Relaxed point defects in Hf5TaC4 (C2/m)

Each is one defect in a periodic cell, named by the atoms that it adds and removes. Nearby atoms may have rearranged, and its site needn't be the most stable one. Unless it was free, the lattice is the bulk crystal's, which may come from another functional.

F in place of one C atom (C23FHf30Ta6), relaxed in LDA:
60
Lattice="5.3681 -4.819 6.2231 5.3681 4.819 6.2231 -13.8465 0 -0.03" pbc="T T T"
Hf -13.79 0 -0.017
Hf -9.644 0 1.046
F -7.373 0 1.523
Hf -5.099 0 2.1
Hf 1.768 -1.608 2.174
Hf 1.768 1.608 2.174
C -2.942 0 2.531
C -9.852 -1.607 2.585
C -9.852 1.607 2.585
Ta -0.783 0 3.102
Ta -7.73 -1.755 3.22
Ta -7.73 1.755 3.22
C -5.546 -1.6 3.596
C -5.546 1.6 3.596
C 1.402 0 3.675
Hf -3.313 -1.607 4.025
Hf -3.313 1.607 4.025
Hf -10.204 0 4.058
C -8.045 -3.207 4.647
C -1.148 -1.594 4.618
C -8.031 0 4.577
C -1.148 1.594 4.618
C -8.045 3.207 4.647
Hf -5.864 -3.23 5.11
Hf 0.986 -1.601 5.121
Hf -5.907 0 5.066
Hf 0.986 1.601 5.121
Hf -5.864 3.23 5.11
Hf -1.58 -3.119 6.108
Hf -1.58 3.119 6.108
Hf -1.589 0 6.205
Hf 5.399 -1.603 6.271
Hf 5.399 1.603 6.271
Hf 2.849 -3.212 7.298
Hf -4.141 -1.628 7.307
Hf 2.835 0 7.299
Hf -4.141 1.628 7.307
Hf 2.849 3.212 7.298
C 4.971 -3.212 7.803
C -1.992 -1.634 7.775
C 4.966 0 7.801
C -1.992 1.634 7.775
C 4.971 3.212 7.803
Hf 0.185 -1.619 8.334
Hf 0.185 1.619 8.334
Hf 7.118 0 8.401
C 2.421 -1.607 8.749
C 2.421 1.607 8.749
C -4.506 0 8.775
Ta 4.597 -1.599 9.314
Ta -2.325 0 9.292
Ta 4.597 1.599 9.314
C -0.157 0 9.817
C 6.756 -1.603 9.901
C 6.756 1.603 9.901
Hf -4.873 -1.585 10.294
Hf 2.052 0 10.262
Hf -4.873 1.585 10.294
C 4.198 0 10.892
Hf 6.332 0 11.37
